Relaxed structures from a DFT study of BuSH adsorbed on bare Co(0001)

They can include metastable forms and reference structures, such as a clean host or a free molecule. Learned potentials proposed many of the starting structures, and made any amorphous part.

The free adsorbate (C4H10S), relaxed in r2SCAN+rVV10:
15
C4H10S
C -2.177 0.083 0.161
C -0.823 -0.612 0.165
C 0.32 0.334 -0.189
C 1.67 -0.361 -0.172
S 3.069 0.703 -0.646
H -2.199 0.901 0.884
H -2.396 0.507 -0.822
H -2.983 -0.607 0.414
H -0.833 -1.446 -0.546
H -0.637 -1.053 1.15
H 0.152 0.773 -1.177
H 0.335 1.17 0.52
H 1.692 -1.173 -0.903
H 1.872 -0.804 0.805
H 2.937 1.587 0.356

A slab (C4Co64H10S, net moment 115.2 μB), relaxed in r2SCAN+rVV10 with the first 32 atoms held:
79
Lattice="9.8533 0 0 -4.9267 8.5332 0 0 0 27" pbc="T T F"
Co 0 1.422 5
Co 2.463 1.422 5
Co 4.927 1.422 5
Co 7.39 1.422 5
Co -1.232 3.555 5
Co 1.232 3.555 5
Co 3.695 3.555 5
Co 6.158 3.555 5
Co -2.463 5.689 5
Co 0 5.689 5
Co 2.463 5.689 5
Co 4.927 5.689 5
Co -3.695 7.822 5
Co -1.232 7.822 5
Co 1.232 7.822 5
Co 3.695 7.822 5
Co 1.232 0.711 7.001
Co 3.695 0.711 7.001
Co 6.158 0.711 7.001
Co 8.622 0.711 7.001
Co 0 2.844 7.001
Co 2.463 2.844 7.001
Co 4.927 2.844 7.001
Co 7.39 2.844 7.001
Co -1.232 4.978 7.001
Co 1.232 4.978 7.001
Co 3.695 4.978 7.001
Co 6.158 4.978 7.001
Co -2.463 7.111 7.001
Co 0 7.111 7.001
Co 2.463 7.111 7.001
Co 4.927 7.111 7.001
Co -2.511 5.709 9.049
Co 2.413 1.435 9.069
Co 4.881 1.447 9.055
Co 7.346 1.448 9.053
Co -0.033 1.456 9.114
Co -1.264 3.572 9.078
Co 1.173 3.579 9.076
Co 3.648 3.578 9.053
Co 6.115 3.579 9.063
Co -0.045 5.717 9.06
Co 2.419 5.711 9.054
Co 4.883 5.711 9.063
Co -1.275 7.845 9.061
Co 1.187 7.846 9.061
Co 3.654 7.844 9.051
Co -3.74 7.855 9.067
Co 3.666 0.728 10.981
Co 6.116 0.73 10.982
Co 8.54 0.705 10.969
Co 2.443 2.877 10.957
Co 4.888 2.864 10.985
Co 7.341 2.866 10.985
Co -1.272 4.998 10.98
Co 1.196 5.012 10.983
Co 3.654 4.997 10.988
Co 6.125 5 10.99
Co -2.506 7.127 10.972
Co -0.04 7.13 10.987
Co 2.423 7.127 10.983
Co 4.886 7.12 10.981
Co 1.21 0.701 11.084
Co -0.051 2.898 11.123
S 0.572 1.728 12.912
H 3.456 0.992 13.464
H -0.309 1.077 13.716
H 2.246 3.081 13.889
H -0.892 7.121 13.963
H -3.27 7.871 13.972
C 1.813 2.134 14.223
C 2.869 1.059 14.394
C -2.583 8.211 14.757
C -1.458 7.195 14.897
H 1.23 2.307 15.13
H -1.846 6.201 15.124
H 3.571 1.411 15.16
H -0.76 7.48 15.689
H -3.166 8.266 15.684

A slab (C4Co64H10S, net moment 115.2 μB), relaxed in r2SCAN+rVV10 with the first 32 atoms held:
79
Lattice="9.8533 0 0 -4.9267 8.5332 0 0 0 27" pbc="T T F"
Co 0 1.422 5
Co 2.463 1.422 5
Co 4.927 1.422 5
Co 7.39 1.422 5
Co -1.232 3.555 5
Co 1.232 3.555 5
Co 3.695 3.555 5
Co 6.158 3.555 5
Co -2.463 5.689 5
Co 0 5.689 5
Co 2.463 5.689 5
Co 4.927 5.689 5
Co -3.695 7.822 5
Co -1.232 7.822 5
Co 1.232 7.822 5
Co 3.695 7.822 5
Co 1.232 0.711 7.001
Co 3.695 0.711 7.001
Co 6.158 0.711 7.001
Co 8.622 0.711 7.001
Co 0 2.844 7.001
Co 2.463 2.844 7.001
Co 4.927 2.844 7.001
Co 7.39 2.844 7.001
Co -1.232 4.978 7.001
Co 1.232 4.978 7.001
Co 3.695 4.978 7.001
Co 6.158 4.978 7.001
Co -2.463 7.111 7.001
Co 0 7.111 7.001
Co 2.463 7.111 7.001
Co 4.927 7.111 7.001
Co 3.651 3.579 9.05
Co -2.51 5.709 9.049
Co 2.413 1.433 9.07
Co 4.883 1.448 9.056
Co 7.348 1.448 9.055
Co -0.031 1.455 9.117
Co -1.264 3.571 9.078
Co 1.171 3.578 9.074
Co 6.117 3.58 9.063
Co -0.045 5.717 9.058
Co 2.42 5.712 9.053
Co 4.885 5.713 9.062
Co -1.274 7.845 9.06
Co 1.188 7.847 9.061
Co 3.655 7.846 9.053
Co -3.739 7.855 9.07
Co 2.448 2.882 10.947
Co 3.67 0.726 10.98
Co 6.118 0.73 10.985
Co 8.542 0.706 10.977
Co 4.892 2.865 10.984
Co 7.343 2.866 10.986
Co -1.27 4.998 10.98
Co 1.196 5.014 10.979
Co 3.657 5 10.984
Co 6.127 5.001 10.99
Co -2.503 7.126 10.975
Co -0.038 7.13 10.986
Co 2.425 7.127 10.983
Co 4.887 7.122 10.984
Co 1.212 0.702 11.093
Co -0.052 2.893 11.124
S 0.655 1.782 12.92
H 3.251 0.761 13.414
H 2.412 3.209 13.523
H -0.147 1.184 13.841
H 5.638 0.378 14.09
C 1.982 2.357 14.064
H 4.664 2.675 14.106
C 3.037 1.306 14.347
C 4.336 1.932 14.844
C 5.431 0.893 15.034
H 1.487 2.736 14.961
H 2.662 0.56 15.055
H 6.36 1.357 15.37
H 5.143 0.139 15.77
H 4.159 2.477 15.778

A slab (C4Co64H10S, net moment 115.2 μB), relaxed in r2SCAN+rVV10 with the first 32 atoms held:
79
Lattice="9.8533 0 0 -4.9267 8.5332 0 0 0 27" pbc="T T F"
Co 0 1.422 5
Co 2.463 1.422 5
Co 4.927 1.422 5
Co 7.39 1.422 5
Co -1.232 3.555 5
Co 1.232 3.555 5
Co 3.695 3.555 5
Co 6.158 3.555 5
Co -2.463 5.689 5
Co 0 5.689 5
Co 2.463 5.689 5
Co 4.927 5.689 5
Co -3.695 7.822 5
Co -1.232 7.822 5
Co 1.232 7.822 5
Co 3.695 7.822 5
Co 1.232 0.711 7.001
Co 3.695 0.711 7.001
Co 6.158 0.711 7.001
Co 8.622 0.711 7.001
Co 0 2.844 7.001
Co 2.463 2.844 7.001
Co 4.927 2.844 7.001
Co 7.39 2.844 7.001
Co -1.232 4.978 7.001
Co 1.232 4.978 7.001
Co 3.695 4.978 7.001
Co 6.158 4.978 7.001
Co -2.463 7.111 7.001
Co 0 7.111 7.001
Co 2.463 7.111 7.001
Co 4.927 7.111 7.001
Co -0.046 1.442 9.049
Co 4.884 1.445 9.053
Co 7.349 1.446 9.062
Co 2.419 1.45 9.059
Co -1.276 3.588 9.069
Co 1.19 3.578 9.06
Co 3.651 3.58 9.061
Co 6.119 3.579 9.053
Co -2.495 5.721 9.117
Co -0.05 5.7 9.07
Co 2.42 5.714 9.056
Co 4.884 5.714 9.055
Co -3.727 7.838 9.078
Co -1.292 7.845 9.075
Co 1.188 7.845 9.05
Co 3.653 7.846 9.063
Co -0.015 7.147 10.948
Co 1.193 0.731 10.98
Co 3.66 0.747 10.979
Co 6.121 0.733 10.985
Co 8.59 0.734 10.99
Co -0.04 2.859 10.974
Co 2.425 2.863 10.986
Co 4.888 2.861 10.983
Co 7.351 2.855 10.984
Co 1.207 4.993 10.98
Co 3.654 4.997 10.985
Co 6.078 4.973 10.977
Co 2.429 7.131 10.985
Co 4.88 7.132 10.987
Co -1.252 4.968 11.092
Co -2.515 7.161 11.125
S -1.809 6.048 12.92
H 0.765 4.981 13.418
H -0.025 7.439 13.526
H -2.614 5.446 13.837
H 3.127 4.531 14.11
C -0.475 6.598 14.068
H 2.215 6.853 14.159
C 0.551 5.521 14.354
C 1.859 6.105 14.879
H 0.147 4.776 15.048
H -0.965 6.989 14.963
C 2.922 5.032 15.061
H 3.859 5.46 15.423
H 2.6 4.27 15.776
H 1.684 6.636 15.822

A slab (C4Co64H10S, net moment 115.2 μB), relaxed in r2SCAN+rVV10 with the first 32 atoms held:
79
Lattice="9.8533 0 0 -4.9267 8.5332 0 0 0 27" pbc="T T F"
Co 0 1.422 5
Co 2.463 1.422 5
Co 4.927 1.422 5
Co 7.39 1.422 5
Co -1.232 3.555 5
Co 1.232 3.555 5
Co 3.695 3.555 5
Co 6.158 3.555 5
Co -2.463 5.689 5
Co 0 5.689 5
Co 2.463 5.689 5
Co 4.927 5.689 5
Co -3.695 7.822 5
Co -1.232 7.822 5
Co 1.232 7.822 5
Co 3.695 7.822 5
Co 1.232 0.711 7.001
Co 3.695 0.711 7.001
Co 6.158 0.711 7.001
Co 8.622 0.711 7.001
Co 0 2.844 7.001
Co 2.463 2.844 7.001
Co 4.927 2.844 7.001
Co 7.39 2.844 7.001
Co -1.232 4.978 7.001
Co 1.232 4.978 7.001
Co 3.695 4.978 7.001
Co 6.158 4.978 7.001
Co -2.463 7.111 7.001
Co 0 7.111 7.001
Co 2.463 7.111 7.001
Co 4.927 7.111 7.001
Co -2.511 5.709 9.048
Co 2.413 1.433 9.074
Co 4.881 1.447 9.056
Co 7.347 1.448 9.052
Co -0.03 1.454 9.116
Co -1.265 3.572 9.075
Co 1.173 3.578 9.075
Co 3.649 3.577 9.054
Co 6.115 3.579 9.063
Co -0.044 5.715 9.059
Co 2.42 5.71 9.054
Co 4.884 5.711 9.063
Co -1.274 7.844 9.059
Co 1.188 7.846 9.059
Co 3.655 7.844 9.052
Co -3.74 7.856 9.07
Co 3.672 0.725 10.983
Co 6.118 0.73 10.981
Co 8.54 0.705 10.971
Co 2.445 2.877 10.959
Co 4.89 2.865 10.985
Co 7.341 2.866 10.984
Co -1.271 4.998 10.979
Co 1.196 5.011 10.983
Co 3.655 4.998 10.988
Co 6.125 5 10.991
Co -2.503 7.123 10.971
Co -0.037 7.127 10.984
Co 2.424 7.127 10.984
Co 4.886 7.12 10.984
Co 1.211 0.701 11.1
Co -0.056 2.898 11.116
S 0.565 1.779 12.911
H 2.868 0.036 13.509
H 2.42 3.011 13.673
H -0.35 1.232 13.757
H 4.112 1.17 13.984
C 1.667 2.445 14.23
C 3.327 0.515 14.383
H -0.248 7.393 14.71
H 1.052 3.148 14.795
C 2.285 1.363 15.099
C -0.983 7.976 15.268
H 1.495 0.723 15.512
H -1.746 7.286 15.636
H 2.746 1.864 15.96
H -0.481 8.414 16.134

A slab (C4Co64H10S, net moment 115.2 μB), relaxed in r2SCAN+rVV10 with the first 32 atoms held:
79
Lattice="9.8533 0 0 -4.9267 8.5332 0 0 0 27" pbc="T T F"
Co 0 1.422 5
Co 2.463 1.422 5
Co 4.927 1.422 5
Co 7.39 1.422 5
Co -1.232 3.555 5
Co 1.232 3.555 5
Co 3.695 3.555 5
Co 6.158 3.555 5
Co -2.463 5.689 5
Co 0 5.689 5
Co 2.463 5.689 5
Co 4.927 5.689 5
Co -3.695 7.822 5
Co -1.232 7.822 5
Co 1.232 7.822 5
Co 3.695 7.822 5
Co 1.232 0.711 7.001
Co 3.695 0.711 7.001
Co 6.158 0.711 7.001
Co 8.622 0.711 7.001
Co 0 2.844 7.001
Co 2.463 2.844 7.001
Co 4.927 2.844 7.001
Co 7.39 2.844 7.001
Co -1.232 4.978 7.001
Co 1.232 4.978 7.001
Co 3.695 4.978 7.001
Co 6.158 4.978 7.001
Co -2.463 7.111 7.001
Co 0 7.111 7.001
Co 2.463 7.111 7.001
Co 4.927 7.111 7.001
Co -1.271 7.846 9.048
Co -0.027 1.441 9.071
Co 2.429 1.446 9.118
Co 4.886 1.443 9.06
Co 7.358 1.444 9.058
Co -1.27 3.574 9.057
Co 1.197 3.572 9.058
Co 3.65 3.574 9.069
Co 6.115 3.576 9.061
Co -2.506 5.713 9.059
Co -0.047 5.706 9.05
Co 2.423 5.714 9.053
Co 4.89 5.716 9.057
Co 1.194 7.844 9.055
Co 3.658 7.845 9.065
Co -3.728 7.855 9.073
Co 3.716 0.668 11.035
Co 6.14 0.729 10.967
Co 8.585 0.734 11.009
Co -0.055 2.883 10.973
Co 4.901 2.867 10.981
Co 7.353 2.853 10.981
Co -1.27 4.996 10.983
Co 1.195 5.014 10.968
Co 3.666 5.009 10.972
Co 6.111 5.001 10.98
Co -2.487 7.108 10.973
Co -0.016 7.117 10.966
Co 2.426 7.127 10.986
Co 4.893 7.127 11.009
Co 1.18 0.723 11.102
Co 2.394 2.929 11.063
H 4.841 8.532 12.024
S 2.615 1.452 12.742
H -3.003 7.208 13.497
H -0.564 7.791 13.706
H -1.272 5.375 13.756
C 2.004 0.66 14.311
H 0.932 0.855 14.331
C -2.602 7.714 14.39
C -0.888 5.883 14.649
C -1.125 7.382 14.555
H 0.176 5.649 14.723
H 2.491 1.224 15.109
H -3.169 7.304 15.236
H -0.737 7.884 15.449
H -1.396 5.451 15.515

The free adsorbate (C4H10S), relaxed in r2SCAN+rVV10:
15
C4H10S
C 1.053 -1.758 0.447
C -0.063 -0.735 0.294
C 0.458 0.633 -0.126
C -0.612 1.712 -0.203
S -1.86 1.479 -1.511
H 1.597 -1.885 -0.491
H 1.774 -1.444 1.206
H 0.665 -2.734 0.741
H -0.611 -0.637 1.238
H -0.783 -1.091 -0.449
H 1.214 0.963 0.596
H 0.96 0.552 -1.095
H -0.164 2.677 -0.444
H -1.126 1.826 0.753
H -2.501 0.44 -0.954

A slab (C4Co64H10S, net moment 103.3 μB), relaxed in rev-vdW-DF2 with the first 32 atoms held:
79
Lattice="9.8918 0 0 -4.9459 8.5665 0 0 0 27.1053" pbc="T T F"
Co 0 1.428 5.019
Co 2.473 1.428 5.019
Co 4.946 1.428 5.019
Co 7.419 1.428 5.019
Co -1.237 3.569 5.019
Co 1.237 3.569 5.019
Co 3.709 3.569 5.019
Co 6.182 3.569 5.019
Co -2.473 5.711 5.019
Co 0 5.711 5.019
Co 2.473 5.711 5.019
Co 4.946 5.711 5.019
Co -3.709 7.853 5.019
Co -1.237 7.853 5.019
Co 1.237 7.853 5.019
Co 3.709 7.853 5.019
Co 1.237 0.714 7.028
Co 3.709 0.714 7.028
Co 6.182 0.714 7.028
Co 8.656 0.714 7.028
Co 0 2.855 7.028
Co 2.473 2.855 7.028
Co 4.946 2.855 7.028
Co 7.419 2.855 7.028
Co -1.237 4.997 7.028
Co 1.237 4.997 7.028
Co 3.709 4.997 7.028
Co 6.182 4.997 7.028
Co -2.473 7.139 7.028
Co 0 7.139 7.028
Co 2.473 7.139 7.028
Co 4.946 7.139 7.028
Co 0.019 1.431 9.094
Co 2.476 1.414 9.067
Co 4.954 1.423 9.063
Co 7.425 1.428 9.062
Co -1.218 3.56 9.081
Co 1.232 3.563 9.074
Co 3.721 3.568 9.058
Co 6.194 3.567 9.07
Co -2.466 5.703 9.064
Co 0.007 5.708 9.067
Co 2.48 5.705 9.063
Co 4.956 5.707 9.069
Co -1.226 7.846 9.066
Co 1.245 7.848 9.066
Co 3.72 7.844 9.06
Co -3.699 7.856 9.067
Co 3.727 0.709 11.005
Co 6.183 0.709 11.011
Co 8.623 0.691 10.983
Co 2.51 2.872 10.973
Co 4.955 2.854 11.01
Co 7.41 2.852 11.012
Co -1.232 5.002 11.013
Co 1.246 5.007 11.006
Co 3.716 4.998 11.013
Co 6.191 4.995 11.017
Co -2.462 7.129 11.004
Co 0.007 7.136 11.012
Co 2.476 7.131 11.011
Co 4.945 7.125 11.005
Co 1.254 0.68 11.08
Co -0.012 2.877 11.111
S 0.639 1.721 12.902
H 3.495 0.931 13.493
H -0.248 1.066 13.72
H 2.337 3.08 13.867
H -0.908 7.086 14.117
H -3.279 7.894 14.104
C 1.883 2.144 14.226
C 2.92 1.054 14.435
C -2.574 8.264 14.87
H 1.288 2.354 15.129
C -1.464 7.232 15.058
H 3.647 1.427 15.18
H -1.871 6.255 15.357
H -0.744 7.553 15.828
H -3.153 8.378 15.805

A slab (C4Co64H10S, net moment 105.6 μB), relaxed in vdW-DF2 with the first 32 atoms held:
79
Lattice="10.2031 0 0 -5.1016 8.8362 0 0 0 27.9585" pbc="T T F"
Co 0 1.472 5.178
Co 2.55 1.472 5.178
Co 5.102 1.472 5.178
Co 7.652 1.472 5.178
Co -1.276 3.681 5.178
Co 1.276 3.681 5.178
Co 3.826 3.681 5.178
Co 6.377 3.681 5.178
Co -2.55 5.891 5.178
Co 0 5.891 5.178
Co 2.55 5.891 5.178
Co 5.102 5.891 5.178
Co -3.826 8.1 5.178
Co -1.276 8.1 5.178
Co 1.276 8.1 5.178
Co 3.826 8.1 5.178
Co 1.276 0.736 7.249
Co 3.826 0.736 7.249
Co 6.377 0.736 7.249
Co 8.928 0.736 7.249
Co 0 2.945 7.249
Co 2.55 2.945 7.249
Co 5.102 2.945 7.249
Co 7.652 2.945 7.249
Co -1.276 5.155 7.249
Co 1.276 5.155 7.249
Co 3.826 5.155 7.249
Co 6.377 5.155 7.249
Co -2.55 7.363 7.249
Co 0 7.363 7.249
Co 2.55 7.363 7.249
Co 5.102 7.363 7.249
Co -1.261 8.091 9.349
Co 3.836 8.091 9.35
Co 0.034 1.453 9.389
Co 2.545 1.454 9.382
Co 5.113 1.468 9.35
Co 7.666 1.469 9.352
Co -1.266 3.67 9.353
Co 1.288 3.676 9.352
Co 3.839 3.672 9.353
Co 6.389 3.674 9.362
Co -2.542 5.882 9.35
Co 0.012 5.881 9.354
Co 2.563 5.883 9.356
Co 5.115 5.882 9.352
Co -3.813 8.116 9.38
Co 1.289 8.092 9.353
Co 3.852 0.727 11.342
Co 8.909 0.728 11.34
Co -0.003 2.964 11.342
Co 2.565 2.955 11.345
Co -2.534 7.339 11.339
Co 5.098 7.339 11.336
Co 0.014 7.352 11.35
Co 6.385 0.731 11.354
Co 5.109 2.94 11.358
Co 7.657 2.941 11.361
Co -1.269 5.15 11.356
Co 3.834 5.147 11.362
Co 6.385 5.148 11.361
Co 1.286 5.15 11.358
Co 2.557 7.354 11.358
Co 1.288 0.727 11.538
H 4.034 0.415 13.912
S 0.908 0.813 13.905
H -4.341 8.364 14.307
H 0.141 6.952 14.376
H -2.365 7.221 14.517
H 2.597 2.26 14.758
C 3.607 0.333 14.92
C 2.367 1.227 15.028
C -0.392 6.895 15.33
C -1.714 7.684 15.269
H -0.574 5.84 15.544
H 4.359 0.758 15.6
H 1.952 1.216 16.038
H 0.268 7.293 16.107
H -2.236 7.607 16.231

The free adsorbate (C4H10S), relaxed in rev-vdW-DF2:
15
C4H10S
C -2.185 0.082 0.16
C -0.827 -0.614 0.164
C 0.321 0.335 -0.186
C 1.675 -0.361 -0.169
S 3.082 0.702 -0.66
H -2.209 0.904 0.892
H -2.405 0.513 -0.828
H -2.997 -0.614 0.411
H -0.836 -1.452 -0.555
H -0.641 -1.062 1.155
H 0.151 0.78 -1.18
H 0.333 1.175 0.531
H 1.695 -1.183 -0.902
H 1.881 -0.801 0.817
H 2.961 1.596 0.35

The free adsorbate (C4H10S), relaxed in vdW-DF2:
15
C4H10S
C -2.208 0.083 0.161
C -0.837 -0.619 0.168
C 0.322 0.338 -0.187
C 1.687 -0.366 -0.172
S 3.117 0.716 -0.663
H -2.233 0.899 0.887
H -2.426 0.506 -0.823
H -3.011 -0.613 0.411
H -0.848 -1.451 -0.545
H -0.656 -1.059 1.155
H 0.152 0.776 -1.175
H 0.336 1.17 0.526
H 1.711 -1.177 -0.903
H 1.895 -0.799 0.807
H 3.001 1.597 0.354

A slab (C4Co64H10S, net moment 103.5 μB), relaxed in rev-vdW-DF2 with the first 32 atoms held:
79
Lattice="9.8918 0 0 -4.9459 8.5665 0 0 0 27.1053" pbc="T T F"
Co 0 1.428 5.019
Co 2.473 1.428 5.019
Co 4.946 1.428 5.019
Co 7.419 1.428 5.019
Co -1.237 3.569 5.019
Co 1.237 3.569 5.019
Co 3.709 3.569 5.019
Co 6.182 3.569 5.019
Co -2.473 5.711 5.019
Co 0 5.711 5.019
Co 2.473 5.711 5.019
Co 4.946 5.711 5.019
Co -3.709 7.853 5.019
Co -1.237 7.853 5.019
Co 1.237 7.853 5.019
Co 3.709 7.853 5.019
Co 1.237 0.714 7.028
Co 3.709 0.714 7.028
Co 6.182 0.714 7.028
Co 8.656 0.714 7.028
Co 0 2.855 7.028
Co 2.473 2.855 7.028
Co 4.946 2.855 7.028
Co 7.419 2.855 7.028
Co -1.237 4.997 7.028
Co 1.237 4.997 7.028
Co 3.709 4.997 7.028
Co 6.182 4.997 7.028
Co -2.473 7.139 7.028
Co 0 7.139 7.028
Co 2.473 7.139 7.028
Co 4.946 7.139 7.028
Co 0.014 1.421 9.079
Co 2.477 1.425 9.098
Co 4.95 1.423 9.061
Co 7.428 1.425 9.065
Co -1.231 3.565 9.065
Co 1.246 3.56 9.068
Co 3.709 3.561 9.073
Co 6.187 3.566 9.068
Co -2.468 5.706 9.064
Co 0.005 5.704 9.061
Co 2.479 5.706 9.063
Co 4.953 5.71 9.063
Co 1.242 7.848 9.059
Co 3.717 7.85 9.068
Co -3.702 7.861 9.081
Co -1.233 7.851 9.056
Co 3.785 0.659 11.044
Co 6.2 0.707 10.999
Co 8.641 0.714 11.025
Co -0.02 2.876 11.003
Co 4.972 2.861 11.006
Co 7.424 2.851 11.009
Co -1.232 4.995 11.008
Co 1.236 5.011 11.003
Co 3.718 5.009 11.002
Co 6.184 4.998 11.008
Co -2.46 7.106 10.999
Co 0.017 7.125 10.996
Co 2.472 7.132 11.005
Co 4.943 7.117 11.027
Co 1.208 0.694 11.122
Co 2.464 2.935 11.072
H 4.915 8.545 12.031
S 2.58 1.421 12.665
H -0.365 7.964 13.676
H -2.827 7.375 13.843
H -1.026 5.554 14.008
C 2.323 0.874 14.429
H 1.271 1.115 14.634
C -0.817 7.63 14.629
C -2.308 7.965 14.624
H 0.52 5.914 14.802
C -0.557 6.138 14.818
H 2.973 1.526 15.032
H -0.316 8.209 15.425
H -2.76 7.655 15.585
H -0.969 5.777 15.774

A slab (C4Co64H10S, net moment 105.8 μB), relaxed in vdW-DF2 with the first 32 atoms held:
79
Lattice="10.2031 0 0 -5.1016 8.8362 0 0 0 27.9585" pbc="T T F"
Co 0 1.472 5.178
Co 2.55 1.472 5.178
Co 5.102 1.472 5.178
Co 7.652 1.472 5.178
Co -1.276 3.681 5.178
Co 1.276 3.681 5.178
Co 3.826 3.681 5.178
Co 6.377 3.681 5.178
Co -2.55 5.891 5.178
Co 0 5.891 5.178
Co 2.55 5.891 5.178
Co 5.102 5.891 5.178
Co -3.826 8.1 5.178
Co -1.276 8.1 5.178
Co 1.276 8.1 5.178
Co 3.826 8.1 5.178
Co 1.276 0.736 7.249
Co 3.826 0.736 7.249
Co 6.377 0.736 7.249
Co 8.928 0.736 7.249
Co 0 2.945 7.249
Co 2.55 2.945 7.249
Co 5.102 2.945 7.249
Co 7.652 2.945 7.249
Co -1.276 5.155 7.249
Co 1.276 5.155 7.249
Co 3.826 5.155 7.249
Co 6.377 5.155 7.249
Co -2.55 7.363 7.249
Co 0 7.363 7.249
Co 2.55 7.363 7.249
Co 5.102 7.363 7.249
Co -1.269 3.673 9.349
Co -2.545 5.882 9.346
Co 0.005 5.88 9.345
Co 2.558 5.884 9.349
Co -1.269 8.1 9.346
Co 1.284 8.093 9.346
Co 0.019 1.461 9.371
Co 2.561 1.466 9.41
Co 5.104 1.461 9.359
Co 7.664 1.467 9.355
Co 1.288 3.668 9.356
Co 3.824 3.67 9.367
Co 6.383 3.674 9.352
Co 5.111 5.889 9.351
Co -3.817 8.111 9.373
Co 3.837 8.096 9.36
Co 6.399 0.727 11.344
Co -0.028 2.971 11.339
Co 5.136 2.954 11.34
Co -1.271 5.149 11.35
Co 1.277 5.17 11.344
Co 3.838 5.167 11.344
Co 6.376 5.154 11.348
Co -2.533 7.315 11.328
Co 0.024 7.343 11.337
Co 2.548 7.353 11.348
Co 3.906 0.659 11.421
Co 8.918 0.737 11.38
Co 7.657 2.934 11.352
Co 2.526 3.03 11.426
Co 5.104 7.343 11.379
Co 1.259 0.726 11.484
H 5.052 8.804 12.371
S 2.697 1.46 13.16
H -3.005 7.519 14.176
H -0.555 8.183 14.342
H -1.157 5.736 14.512
C 2.134 0.738 14.845
H 1.059 0.912 14.867
C -2.613 8.095 15.024
C -1.109 7.805 15.208
C -0.819 6.303 15.384
H 0.252 6.12 15.502
H 2.625 1.372 15.585
H -3.16 7.739 15.908
H -0.741 8.36 16.079
H -1.33 5.902 16.264
